Relaxed structures: WS2 on Bi2Te2S

In the stack, the two sheets are strained by up to about 3% to share a cell.

The stack (Bi8S18Te8W7), relaxed in r2SCAN+rVV10:
41
Lattice="8.4407 0 0 -4.2204 7.3099 0 0 0 27.695" pbc="T T F"
Te 0 0 6.994
Te 4.22 0 6.994
Te -2.11 3.655 6.994
Te 2.11 3.655 6.995
Bi 0 2.437 8.78
Bi 4.22 2.436 8.78
Bi -2.11 6.091 8.78
Bi 2.11 6.092 8.78
S 2.11 1.218 10.525
S 6.33 1.218 10.526
S -0.001 4.873 10.525
S 4.222 4.874 10.526
Bi 4.22 0 12.267
Bi -2.11 3.656 12.267
Bi 2.109 3.654 12.267
Bi -4.22 7.309 12.269
Te 0.003 2.439 14.058
Te 4.218 2.435 14.051
Te -2.111 6.092 14.059
Te 2.111 6.09 14.058
S 2.119 0.52 17.571
S -0.899 1.56 17.576
S 4.532 2.608 17.586
S 1.518 3.652 17.57
S -1.498 4.691 17.572
S 3.928 5.739 17.571
S 0.91 6.785 17.574
W 0.311 0.17 19.131
W 5.736 1.214 19.136
W 2.721 2.259 19.133
W -0.292 3.302 19.131
W 5.134 4.348 19.134
W 2.119 5.392 19.13
W -0.897 6.436 19.131
S 2.119 0.519 20.689
S -0.895 1.562 20.69
S 4.53 2.607 20.692
S 1.516 3.651 20.688
S -1.498 4.694 20.69
S 3.926 5.74 20.689
S 0.913 6.783 20.689
